Relaxed structures from a DFT study of an adlayer of atomic Br on W(110)

They can include metastable forms and reference structures, such as a clean host or a free molecule. Learned potentials proposed many of the starting structures, and made any amorphous part.

A slab (Br8W64), relaxed in rev-vdW-DF2 with the first 32 atoms held:
72
Lattice="10.9878 0 0 -3.6626 10.3594 0 0 0 22.5" pbc="T T F"
W 0 0 6
W 2.747 0 6
W 5.494 0 6
W 8.241 0 6
W -0.916 2.59 6
W 1.831 2.59 6
W 4.578 2.59 6
W 7.325 2.59 6
W -1.831 5.18 6
W 0.916 5.18 6
W 3.663 5.18 6
W 6.41 5.18 6
W -2.747 7.769 6
W 0 7.769 6
W 2.747 7.769 6
W 5.494 7.769 6
W 0.916 1.295 8.243
W 3.663 1.295 8.243
W 6.41 1.295 8.243
W 9.156 1.295 8.243
W 0 3.885 8.243
W 2.747 3.885 8.243
W 5.494 3.885 8.243
W 8.241 3.885 8.243
W -0.916 6.475 8.243
W 1.831 6.475 8.243
W 4.578 6.475 8.243
W 7.325 6.475 8.243
W -1.831 9.064 8.243
W 0.916 9.064 8.243
W 3.663 9.064 8.243
W 6.41 9.064 8.243
W 2.749 0.018 10.488
W 5.487 0.005 10.483
W 8.242 0.019 10.488
W 10.981 0.005 10.483
W 1.838 2.585 10.483
W 4.577 2.571 10.488
W 7.332 2.585 10.482
W 10.072 2.571 10.488
W -1.831 5.198 10.488
W 0.909 5.185 10.483
W 3.663 5.198 10.488
W 6.403 5.185 10.483
W -2.74 7.765 10.483
W -0.001 7.751 10.488
W 2.754 7.764 10.483
W 5.493 7.75 10.488
W -0.016 3.906 12.618
W 2.762 3.864 12.619
W 5.478 3.905 12.619
W 8.256 3.863 12.619
W -1.816 9.045 12.619
W 3.678 9.045 12.619
W 0.9 9.084 12.62
W 6.394 9.084 12.62
W 0.917 1.293 12.731
W 3.662 1.295 12.736
W 6.41 1.293 12.731
W 9.157 1.295 12.736
W -0.916 6.474 12.736
W 1.83 6.476 12.731
W 4.579 6.474 12.736
W 7.324 6.476 12.731
Br 4.966 0.199 14.841
Br 10.461 0.201 14.841
Br 2.356 2.39 14.841
Br 7.85 2.39 14.841
Br 0.39 5.38 14.84
Br 5.883 5.38 14.841
Br -2.22 7.569 14.84
Br 3.274 7.569 14.84

A slab (Br9W64), relaxed in rev-vdW-DF2 with the first 32 atoms held:
73
Lattice="10.9878 0 0 -3.6626 10.3594 0 0 0 22.5" pbc="T T F"
W 0 0 6
W 2.747 0 6
W 5.494 0 6
W 8.241 0 6
W -0.916 2.59 6
W 1.831 2.59 6
W 4.578 2.59 6
W 7.325 2.59 6
W -1.831 5.18 6
W 0.916 5.18 6
W 3.663 5.18 6
W 6.41 5.18 6
W -2.747 7.769 6
W 0 7.769 6
W 2.747 7.769 6
W 5.494 7.769 6
W 0.916 1.295 8.243
W 3.663 1.295 8.243
W 6.41 1.295 8.243
W 9.156 1.295 8.243
W 0 3.885 8.243
W 2.747 3.885 8.243
W 5.494 3.885 8.243
W 8.241 3.885 8.243
W -0.916 6.475 8.243
W 1.831 6.475 8.243
W 4.578 6.475 8.243
W 7.325 6.475 8.243
W -1.831 9.064 8.243
W 0.916 9.064 8.243
W 3.663 9.064 8.243
W 6.41 9.064 8.243
W 8.236 0.019 10.496
W 1.838 2.587 10.483
W 4.58 2.58 10.483
W 7.332 2.588 10.471
W 10.066 2.586 10.505
W -1.828 5.185 10.472
W 0.918 5.177 10.475
W 3.687 5.167 10.473
W 6.411 5.187 10.489
W -2.738 7.766 10.492
W -0.009 7.774 10.502
W 2.756 7.765 10.478
W 5.49 7.765 10.473
W -3.659 10.358 10.521
W -0.919 10.354 10.497
W 1.831 10.351 10.478
W 3.626 1.298 12.621
W -0.013 3.91 12.621
W 5.505 3.87 12.585
W 1.895 6.417 12.574
W 7.285 6.534 12.626
W 3.648 9.049 12.632
W 0.975 1.293 12.733
W 6.404 1.252 12.717
W 9.095 1.331 12.686
W 2.74 3.881 12.721
W 8.275 3.905 12.704
W -0.906 6.459 12.73
W 6.455 9.029 12.65
W 0.93 9.059 12.713
W 4.584 6.5 12.776
W -1.81 9.065 12.781
Br 10.333 0.333 14.725
Br 4.78 0.505 14.809
Br 7.718 2.32 14.837
Br 8.394 5.712 14.811
Br 0.85 7.064 14.798
Br 1.145 3.251 14.866
Br 4.526 4.573 14.874
Br 4.249 8.102 14.987
Br -1.71 9.014 15.326

A slab (Br9W64), relaxed in rev-vdW-DF2 with the first 32 atoms held:
73
Lattice="10.9878 0 0 -3.6626 10.3594 0 0 0 22.5" pbc="T T F"
W 0 0 6
W 2.747 0 6
W 5.494 0 6
W 8.241 0 6
W -0.916 2.59 6
W 1.831 2.59 6
W 4.578 2.59 6
W 7.325 2.59 6
W -1.831 5.18 6
W 0.916 5.18 6
W 3.663 5.18 6
W 6.41 5.18 6
W -2.747 7.769 6
W 0 7.769 6
W 2.747 7.769 6
W 5.494 7.769 6
W 0.916 1.295 8.243
W 3.663 1.295 8.243
W 6.41 1.295 8.243
W 9.156 1.295 8.243
W 0 3.885 8.243
W 2.747 3.885 8.243
W 5.494 3.885 8.243
W 8.241 3.885 8.243
W -0.916 6.475 8.243
W 1.831 6.475 8.243
W 4.578 6.475 8.243
W 7.325 6.475 8.243
W -1.831 9.064 8.243
W 0.916 9.064 8.243
W 3.663 9.064 8.243
W 6.41 9.064 8.243
W 8.243 0.007 10.505
W 1.835 2.595 10.473
W 4.572 2.586 10.489
W 7.329 2.584 10.471
W 10.053 2.588 10.496
W -1.823 5.183 10.478
W 0.923 5.172 10.478
W 3.683 5.161 10.473
W 6.42 5.181 10.483
W -2.743 7.775 10.496
W -0.007 7.776 10.502
W 2.75 7.769 10.475
W 5.498 7.764 10.483
W -3.66 10.356 10.521
W -0.909 10.352 10.492
W 1.827 10.355 10.473
W 3.593 1.314 12.626
W 0.009 3.903 12.631
W 5.512 3.88 12.585
W 1.907 6.435 12.574
W 7.311 6.509 12.621
W 3.635 9.068 12.621
W 0.963 1.263 12.65
W 6.402 1.256 12.704
W 9.102 1.341 12.686
W 8.279 3.904 12.718
W -0.906 6.462 12.712
W 4.58 6.483 12.72
W 6.431 9.009 12.734
W 0.934 9.06 12.731
W 2.725 3.871 12.777
W -1.824 9.044 12.78
Br 10.456 0.506 14.725
Br 4.737 0.542 14.811
Br 7.71 2.309 14.837
Br 8.442 5.684 14.809
Br 0.949 7.204 14.799
Br 4.522 4.567 14.874
Br 4.642 8.197 14.865
Br 1.102 3.652 14.986
Br -1.743 8.967 15.327

A slab (Br9W64), relaxed in rev-vdW-DF2 with the first 32 atoms held:
73
Lattice="10.9878 0 0 -3.6626 10.3594 0 0 0 22.5" pbc="T T F"
W 0 0 6
W 2.747 0 6
W 5.494 0 6
W 8.241 0 6
W -0.916 2.59 6
W 1.831 2.59 6
W 4.578 2.59 6
W 7.325 2.59 6
W -1.831 5.18 6
W 0.916 5.18 6
W 3.663 5.18 6
W 6.41 5.18 6
W -2.747 7.769 6
W 0 7.769 6
W 2.747 7.769 6
W 5.494 7.769 6
W 0.916 1.295 8.243
W 3.663 1.295 8.243
W 6.41 1.295 8.243
W 9.156 1.295 8.243
W 0 3.885 8.243
W 2.747 3.885 8.243
W 5.494 3.885 8.243
W 8.241 3.885 8.243
W -0.916 6.475 8.243
W 1.831 6.475 8.243
W 4.578 6.475 8.243
W 7.325 6.475 8.243
W -1.831 9.064 8.243
W 0.916 9.064 8.243
W 3.663 9.064 8.243
W 6.41 9.064 8.243
W 0.003 -0.001 10.521
W 8.236 0.019 10.496
W 1.837 2.587 10.483
W 4.58 2.581 10.482
W 7.332 2.588 10.47
W 10.066 2.586 10.505
W -1.829 5.186 10.473
W 0.918 5.177 10.475
W 3.687 5.167 10.473
W 6.41 5.187 10.489
W -2.739 7.766 10.492
W -0.009 7.774 10.502
W 2.755 7.765 10.478
W 5.49 7.765 10.472
W -0.919 10.354 10.497
W 1.83 10.351 10.478
W 3.625 1.299 12.621
W -0.012 3.91 12.621
W 5.506 3.869 12.584
W 1.893 6.417 12.575
W 7.285 6.533 12.625
W 3.648 9.048 12.632
W 0.974 1.294 12.735
W 6.404 1.252 12.717
W 9.094 1.331 12.686
W 2.74 3.883 12.72
W 8.275 3.906 12.704
W -0.906 6.46 12.73
W 6.455 9.029 12.65
W 0.93 9.06 12.714
W 4.582 6.5 12.776
W -1.811 9.065 12.781
Br 10.331 0.332 14.726
Br 4.777 0.506 14.81
Br 7.718 2.321 14.837
Br 8.394 5.711 14.811
Br 0.849 7.065 14.798
Br 1.144 3.252 14.867
Br 4.527 4.575 14.873
Br 4.246 8.102 14.988
Br -1.711 9.013 15.327

A slab (Br9W64), relaxed in rev-vdW-DF2 with the first 32 atoms held:
73
Lattice="10.9878 0 0 -3.6626 10.3594 0 0 0 22.5" pbc="T T F"
W 0 0 6
W 2.747 0 6
W 5.494 0 6
W 8.241 0 6
W -0.916 2.59 6
W 1.831 2.59 6
W 4.578 2.59 6
W 7.325 2.59 6
W -1.831 5.18 6
W 0.916 5.18 6
W 3.663 5.18 6
W 6.41 5.18 6
W -2.747 7.769 6
W 0 7.769 6
W 2.747 7.769 6
W 5.494 7.769 6
W 0.916 1.295 8.243
W 3.663 1.295 8.243
W 6.41 1.295 8.243
W 9.156 1.295 8.243
W 0 3.885 8.243
W 2.747 3.885 8.243
W 5.494 3.885 8.243
W 8.241 3.885 8.243
W -0.916 6.475 8.243
W 1.831 6.475 8.243
W 4.578 6.475 8.243
W 7.325 6.475 8.243
W -1.831 9.064 8.243
W 0.916 9.064 8.243
W 3.663 9.064 8.243
W 6.41 9.064 8.243
W 2.733 0.004 10.484
W 1.827 2.598 10.481
W 4.571 2.593 10.483
W 7.326 2.596 10.507
W 10.062 2.592 10.472
W 0.913 5.188 10.474
W 3.673 5.179 10.487
W 6.403 5.187 10.512
W 9.16 5.158 10.498
W -2.741 7.776 10.468
W -0.016 7.776 10.472
W 2.756 7.773 10.497
W 5.481 7.779 10.492
W -3.659 10.353 10.488
W 1.83 10.357 10.487
W 4.575 10.352 10.482
W 0.907 1.314 12.589
W 6.431 1.282 12.621
W 2.769 3.876 12.626
W 1.803 6.447 12.636
W -0.902 6.496 12.632
W 7.274 6.516 12.632
W 6.46 9.012 12.624
W 0.897 9.086 12.623
W 3.67 1.3 12.704
W 9.132 1.287 12.704
W -0.001 3.917 12.73
W 5.428 3.892 12.743
W 8.286 3.862 12.687
W 4.53 6.485 12.767
W -1.828 9.042 12.777
W 3.642 9.086 12.765
Br 7.043 4.915 14.723
Br 5.238 2.057 14.824
Br 9.657 2.9 14.839
Br 1.594 4.737 14.798
Br 5.413 9.849 14.819
Br 1.902 0.597 14.866
Br -1.43 7.45 14.994
Br 1.939 8.902 14.956
Br 4.364 6.596 15.294

A slab (Br10W64), relaxed in rev-vdW-DF2 with the first 32 atoms held:
74
Lattice="10.9878 0 0 -3.6626 10.3594 0 0 0 22.5" pbc="T T F"
W 0 0 6
W 2.747 0 6
W 5.494 0 6
W 8.241 0 6
W -0.916 2.59 6
W 1.831 2.59 6
W 4.578 2.59 6
W 7.325 2.59 6
W -1.831 5.18 6
W 0.916 5.18 6
W 3.663 5.18 6
W 6.41 5.18 6
W -2.747 7.769 6
W 0 7.769 6
W 2.747 7.769 6
W 5.494 7.769 6
W 0.916 1.295 8.243
W 3.663 1.295 8.243
W 6.41 1.295 8.243
W 9.156 1.295 8.243
W 0 3.885 8.243
W 2.747 3.885 8.243
W 5.494 3.885 8.243
W 8.241 3.885 8.243
W -0.916 6.475 8.243
W 1.831 6.475 8.243
W 4.578 6.475 8.243
W 7.325 6.475 8.243
W -1.831 9.064 8.243
W 0.916 9.064 8.243
W 3.663 9.064 8.243
W 6.41 9.064 8.243
W 0 -0.001 10.522
W 2.736 0.009 10.486
W 8.26 -0.001 10.477
W -0.903 2.582 10.487
W 1.83 2.588 10.466
W 4.56 2.591 10.481
W 7.328 2.593 10.472
W 0.922 5.162 10.481
W 3.665 5.184 10.513
W 6.402 5.179 10.48
W 9.145 5.19 10.46
W -2.754 7.787 10.477
W 0.003 7.773 10.472
W 2.749 7.762 10.481
W 5.493 7.768 10.539
W 1.845 10.352 10.46
W 6.441 1.248 12.587
W 3.646 1.353 12.628
W 0.061 3.889 12.628
W 8.238 3.888 12.631
W -0.97 6.489 12.586
W 0.918 9.063 12.632
W 9.159 1.331 12.713
W 5.477 3.858 12.689
W 1.811 6.449 12.689
W 4.558 6.444 12.7
W 7.372 6.432 12.706
W -1.798 9.079 12.713
W 3.607 9.094 12.705
W 6.421 9.081 12.697
W 0.949 1.341 12.784
W 2.742 3.878 12.782
Br 5.34 1.942 14.772
Br 5.925 5.426 14.772
Br 0.05 5.681 14.772
Br 3.14 7.394 14.77
Br 7.786 8.118 14.788
Br 5.059 10.045 14.789
Br 8.786 3.072 14.997
Br -0.027 9.305 15.002
Br 0.875 1.23 15.27
Br 2.823 3.991 15.305

A slab (Br10W64), relaxed in rev-vdW-DF2 with the first 32 atoms held:
74
Lattice="10.9878 0 0 -3.6626 10.3594 0 0 0 22.5" pbc="T T F"
W 0 0 6
W 2.747 0 6
W 5.494 0 6
W 8.241 0 6
W -0.916 2.59 6
W 1.831 2.59 6
W 4.578 2.59 6
W 7.325 2.59 6
W -1.831 5.18 6
W 0.916 5.18 6
W 3.663 5.18 6
W 6.41 5.18 6
W -2.747 7.769 6
W 0 7.769 6
W 2.747 7.769 6
W 5.494 7.769 6
W 0.916 1.295 8.243
W 3.663 1.295 8.243
W 6.41 1.295 8.243
W 9.156 1.295 8.243
W 0 3.885 8.243
W 2.747 3.885 8.243
W 5.494 3.885 8.243
W 8.241 3.885 8.243
W -0.916 6.475 8.243
W 1.831 6.475 8.243
W 4.578 6.475 8.243
W 7.325 6.475 8.243
W -1.831 9.064 8.243
W 0.916 9.064 8.243
W 3.663 9.064 8.243
W 6.41 9.064 8.243
W 0.006 0.002 10.477
W 8.22 0.005 10.465
W 1.829 2.591 10.511
W 4.574 2.582 10.466
W 7.321 2.617 10.493
W 10.069 2.592 10.501
W -1.83 5.178 10.511
W 0.919 5.178 10.501
W 3.667 5.152 10.493
W 6.414 5.188 10.466
W -2.738 7.771 10.485
W -0.006 7.767 10.477
W 2.768 7.765 10.464
W 5.481 7.781 10.481
W 1.844 10.348 10.481
W -0.925 10.358 10.485
W 6.411 1.281 12.61
W 9.213 1.294 12.638
W 1.774 6.476 12.638
W 4.576 6.489 12.61
W 0.989 8.961 12.585
W 6.336 9.168 12.585
W 3.654 1.261 12.676
W 2.794 3.831 12.693
W 0 3.884 12.739
W 5.494 3.885 12.716
W 8.194 3.939 12.693
W 7.333 6.509 12.676
W -1.832 9.064 12.724
W 0.932 1.285 12.765
W -0.932 6.484 12.765
W 3.663 9.065 12.835
Br 9.427 2.943 14.731
Br 1.56 4.827 14.731
Br 7.416 8.41 14.735
Br -0.091 9.719 14.734
Br 4.176 2.834 14.8
Br 6.811 4.937 14.8
Br 6.949 0.373 14.992
Br 4.037 7.396 14.992
Br 1.046 1.285 15.329
Br -1.047 6.486 15.329

A slab (Br10W64), relaxed in rev-vdW-DF2 with the first 32 atoms held:
74
Lattice="10.9878 0 0 -3.6626 10.3594 0 0 0 22.5" pbc="T T F"
W 0 0 6
W 2.747 0 6
W 5.494 0 6
W 8.241 0 6
W -0.916 2.59 6
W 1.831 2.59 6
W 4.578 2.59 6
W 7.325 2.59 6
W -1.831 5.18 6
W 0.916 5.18 6
W 3.663 5.18 6
W 6.41 5.18 6
W -2.747 7.769 6
W 0 7.769 6
W 2.747 7.769 6
W 5.494 7.769 6
W 0.916 1.295 8.243
W 3.663 1.295 8.243
W 6.41 1.295 8.243
W 9.156 1.295 8.243
W 0 3.885 8.243
W 2.747 3.885 8.243
W 5.494 3.885 8.243
W 8.241 3.885 8.243
W -0.916 6.475 8.243
W 1.831 6.475 8.243
W 4.578 6.475 8.243
W 7.325 6.475 8.243
W -1.831 9.064 8.243
W 0.916 9.064 8.243
W 3.663 9.064 8.243
W 6.41 9.064 8.243
W 2.754 0.001 10.499
W 5.488 0.013 10.47
W 8.245 0.004 10.481
W 10.98 0 10.492
W 1.837 2.578 10.47
W 4.571 2.589 10.499
W 7.332 2.59 10.491
W 10.068 2.586 10.481
W 0.922 5.181 10.499
W 3.657 5.192 10.47
W 6.413 5.184 10.481
W 9.149 5.18 10.491
W 0.005 7.757 10.47
W 2.739 7.768 10.499
W 5.501 7.769 10.492
W 8.237 7.765 10.481
W 0.029 3.82 12.604
W 5.465 3.949 12.604
W -1.803 9 12.604
W 3.634 9.129 12.605
W 0.865 1.311 12.686
W 3.662 1.294 12.689
W 6.46 1.28 12.687
W 2.746 3.883 12.694
W 8.241 3.886 12.703
W -0.966 6.49 12.687
W 1.831 6.474 12.689
W 4.628 6.458 12.686
W 0.916 9.065 12.693
W 6.41 9.064 12.703
W 9.157 1.295 12.758
W 7.325 6.474 12.759
Br 5.033 0.315 14.812
Br 2.291 2.27 14.813
Br 6.55 3.248 14.786
Br -1.056 4.516 14.787
Br 3.201 5.496 14.812
Br 0.459 7.451 14.812
Br 4.718 8.429 14.787
Br -2.885 9.693 14.789
Br 9.157 1.293 15.301
Br 7.323 6.471 15.302

A slab (Br12W64), relaxed in rev-vdW-DF2 with the first 32 atoms held:
76
Lattice="10.9878 0 0 -3.6626 10.3594 0 0 0 22.5" pbc="T T F"
W 0 0 6
W 2.747 0 6
W 5.494 0 6
W 8.241 0 6
W -0.916 2.59 6
W 1.831 2.59 6
W 4.578 2.59 6
W 7.325 2.59 6
W -1.831 5.18 6
W 0.916 5.18 6
W 3.663 5.18 6
W 6.41 5.18 6
W -2.747 7.769 6
W 0 7.769 6
W 2.747 7.769 6
W 5.494 7.769 6
W 0.916 1.295 8.243
W 3.663 1.295 8.243
W 6.41 1.295 8.243
W 9.156 1.295 8.243
W 0 3.885 8.243
W 2.747 3.885 8.243
W 5.494 3.885 8.243
W 8.241 3.885 8.243
W -0.916 6.475 8.243
W 1.831 6.475 8.243
W 4.578 6.475 8.243
W 7.325 6.475 8.243
W -1.831 9.064 8.243
W 0.916 9.064 8.243
W 3.663 9.064 8.243
W 6.41 9.064 8.243
W -0.001 -0.001 10.497
W 2.745 0.001 10.47
W 5.493 -0.001 10.497
W 8.239 0.001 10.47
W -0.914 2.589 10.472
W 1.832 2.591 10.497
W 4.579 2.589 10.472
W 7.326 2.591 10.496
W -1.832 5.179 10.497
W 0.914 5.181 10.47
W 3.662 5.179 10.497
W 6.408 5.181 10.47
W -2.746 7.769 10.472
W 0.001 7.771 10.497
W 2.748 7.769 10.472
W 5.495 7.771 10.497
W 0.916 1.294 12.725
W 3.662 1.294 12.689
W 6.41 1.294 12.725
W 9.156 1.294 12.689
W 0 3.885 12.688
W 2.747 3.885 12.651
W 5.494 3.885 12.688
W 8.241 3.885 12.651
W -0.915 6.474 12.726
W 1.831 6.474 12.689
W 4.578 6.474 12.725
W 7.325 6.474 12.689
W -1.831 9.065 12.688
W 0.915 9.064 12.651
W 3.663 9.065 12.688
W 6.409 9.064 12.651
Br 4.005 2.995 14.698
Br 9.499 2.995 14.698
Br 1.487 4.775 14.699
Br 6.981 4.774 14.699
Br 2.174 8.175 14.698
Br 7.667 8.175 14.698
Br -0.345 9.954 14.699
Br 5.149 9.954 14.699
Br 0.911 1.291 15.38
Br 6.404 1.291 15.38
Br -0.921 6.472 15.381
Br 4.574 6.47 15.38

A slab (Br12W64), relaxed in rev-vdW-DF2 with the first 32 atoms held:
76
Lattice="10.9878 0 0 -3.6626 10.3594 0 0 0 22.5" pbc="T T F"
W 0 0 6
W 2.747 0 6
W 5.494 0 6
W 8.241 0 6
W -0.916 2.59 6
W 1.831 2.59 6
W 4.578 2.59 6
W 7.325 2.59 6
W -1.831 5.18 6
W 0.916 5.18 6
W 3.663 5.18 6
W 6.41 5.18 6
W -2.747 7.769 6
W 0 7.769 6
W 2.747 7.769 6
W 5.494 7.769 6
W 0.916 1.295 8.243
W 3.663 1.295 8.243
W 6.41 1.295 8.243
W 9.156 1.295 8.243
W 0 3.885 8.243
W 2.747 3.885 8.243
W 5.494 3.885 8.243
W 8.241 3.885 8.243
W -0.916 6.475 8.243
W 1.831 6.475 8.243
W 4.578 6.475 8.243
W 7.325 6.475 8.243
W -1.831 9.064 8.243
W 0.916 9.064 8.243
W 3.663 9.064 8.243
W 6.41 9.064 8.243
W 0.001 -0.001 10.467
W 8.231 0.006 10.463
W 1.832 2.589 10.467
W 4.601 2.574 10.521
W 7.338 2.581 10.486
W 10.063 2.597 10.464
W -1.819 5.171 10.489
W 0.906 5.186 10.463
W 3.663 5.179 10.467
W 6.432 5.164 10.52
W -2.725 7.754 10.52
W 0.012 7.761 10.486
W 2.738 7.776 10.463
W 5.495 7.769 10.468
W -0.893 10.344 10.52
W 1.844 10.35 10.488
W 0.872 1.326 12.542
W 2.703 3.916 12.541
W 4.534 6.506 12.541
W 6.365 9.095 12.542
W 6.508 1.228 12.647
W 8.336 3.813 12.646
W -0.816 6.409 12.646
W 1.011 8.992 12.647
W 9.22 1.25 12.797
W 3.68 1.281 12.793
W 0.064 3.84 12.798
W 5.512 3.872 12.794
W 1.895 6.429 12.797
W 7.343 6.463 12.792
W 3.726 9.019 12.799
W -1.813 9.052 12.795
Br 5.144 0.247 14.717
Br 6.973 2.839 14.724
Br 8.806 5.428 14.716
Br -0.352 8.018 14.725
Br 1.875 0.617 14.785
Br 3.706 3.206 14.784
Br 5.537 5.796 14.785
Br 7.369 8.386 14.785
Br 9.539 1.024 15.277
Br 0.381 3.615 15.278
Br 2.213 6.205 15.276
Br 4.045 8.794 15.279

A slab (Br13W64), relaxed in rev-vdW-DF2 with the first 32 atoms held:
77
Lattice="10.9878 0 0 -3.6626 10.3594 0 0 0 22.5" pbc="T T F"
W 0 0 6
W 2.747 0 6
W 5.494 0 6
W 8.241 0 6
W -0.916 2.59 6
W 1.831 2.59 6
W 4.578 2.59 6
W 7.325 2.59 6
W -1.831 5.18 6
W 0.916 5.18 6
W 3.663 5.18 6
W 6.41 5.18 6
W -2.747 7.769 6
W 0 7.769 6
W 2.747 7.769 6
W 5.494 7.769 6
W 0.916 1.295 8.243
W 3.663 1.295 8.243
W 6.41 1.295 8.243
W 9.156 1.295 8.243
W 0 3.885 8.243
W 2.747 3.885 8.243
W 5.494 3.885 8.243
W 8.241 3.885 8.243
W -0.916 6.475 8.243
W 1.831 6.475 8.243
W 4.578 6.475 8.243
W 7.325 6.475 8.243
W -1.831 9.064 8.243
W 0.916 9.064 8.243
W 3.663 9.064 8.243
W 6.41 9.064 8.243
W 3.645 5.193 10.438
W 0.018 7.756 10.439
W 2.749 0.008 10.475
W 8.242 0 10.503
W 10.968 0.02 10.485
W -0.917 2.59 10.503
W 1.813 2.601 10.484
W 4.576 2.583 10.475
W 7.346 2.571 10.486
W -1.821 5.162 10.491
W 0.912 5.181 10.516
W 6.412 5.184 10.481
W 2.75 7.769 10.516
W 5.483 7.788 10.491
W 8.238 7.766 10.481
W 1.85 10.349 10.484
W 3.662 1.295 12.63
W 5.443 3.914 12.581
W 7.325 6.475 12.641
W -1.78 9.035 12.581
W 0.86 1.326 12.692
W 6.465 1.263 12.693
W 8.277 3.834 12.694
W 2.769 3.897 12.669
W 4.584 6.449 12.684
W -0.922 6.5 12.685
W 1.831 6.475 12.685
W 0.894 9.053 12.668
W 6.374 9.117 12.693
W -0.014 3.87 12.809
W 3.677 9.08 12.809
W 9.156 1.295 12.857
Br 4.888 0.355 14.691
Br 2.434 2.236 14.69
Br 6.494 3.15 14.732
Br 3.214 5.513 14.74
Br 8.612 5.608 14.673
Br 6.035 7.344 14.67
Br 0.448 7.438 14.74
Br -2.825 9.794 14.736
Br 9.16 1.293 15.33
Br 0.128 4.074 15.367
Br 3.532 8.877 15.368
Br 5.671 5.099 16.948
Br -1.98 7.863 16.955

A slab (Br14W64), relaxed in rev-vdW-DF2 with the first 32 atoms held:
78
Lattice="10.9878 0 0 -3.6626 10.3594 0 0 0 22.5" pbc="T T F"
W 0 0 6
W 2.747 0 6
W 5.494 0 6
W 8.241 0 6
W -0.916 2.59 6
W 1.831 2.59 6
W 4.578 2.59 6
W 7.325 2.59 6
W -1.831 5.18 6
W 0.916 5.18 6
W 3.663 5.18 6
W 6.41 5.18 6
W -2.747 7.769 6
W 0 7.769 6
W 2.747 7.769 6
W 5.494 7.769 6
W 0.916 1.295 8.243
W 3.663 1.295 8.243
W 6.41 1.295 8.243
W 9.156 1.295 8.243
W 0 3.885 8.243
W 2.747 3.885 8.243
W 5.494 3.885 8.243
W 8.241 3.885 8.243
W -0.916 6.475 8.243
W 1.831 6.475 8.243
W 4.578 6.475 8.243
W 7.325 6.475 8.243
W -1.831 9.064 8.243
W 0.916 9.064 8.243
W 3.663 9.064 8.243
W 6.41 9.064 8.243
W 1.839 2.602 10.453
W 4.562 2.574 10.467
W 7.332 2.602 10.453
W 10.056 2.574 10.467
W 0.897 5.186 10.483
W 3.648 5.19 10.497
W 6.391 5.186 10.483
W 9.142 5.19 10.497
W 0.011 7.763 10.5
W 2.743 7.771 10.501
W 5.505 7.763 10.5
W 8.237 7.771 10.501
W -0.884 10.338 10.486
W 4.609 10.338 10.486
W -3.643 10.355 10.484
W 1.851 10.355 10.484
W 1 1.273 12.587
W 6.494 1.273 12.587
W 2.701 3.883 12.624
W 8.195 3.883 12.624
W 3.655 1.322 12.707
W 9.149 1.322 12.707
W -0.056 3.837 12.672
W 5.437 3.837 12.672
W -1.003 6.485 12.749
W 1.808 6.461 12.735
W 4.491 6.485 12.749
W 7.302 6.462 12.735
W -1.699 9.066 12.735
W 0.982 9.079 12.743
W 3.795 9.066 12.735
W 6.476 9.079 12.743
Br 5.214 0.498 14.634
Br 10.708 0.498 14.634
Br 3.915 3.095 14.733
Br 9.409 3.095 14.733
Br 1.321 4.628 14.663
Br 6.815 4.628 14.662
Br 1.451 7.778 14.904
Br 6.945 7.779 14.904
Br -1.281 9.52 15.241
Br 4.213 9.521 15.241
Br -1.299 6.234 15.299
Br 4.195 6.234 15.299
Br 1.237 2.437 16.763
Br 6.726 2.439 16.764
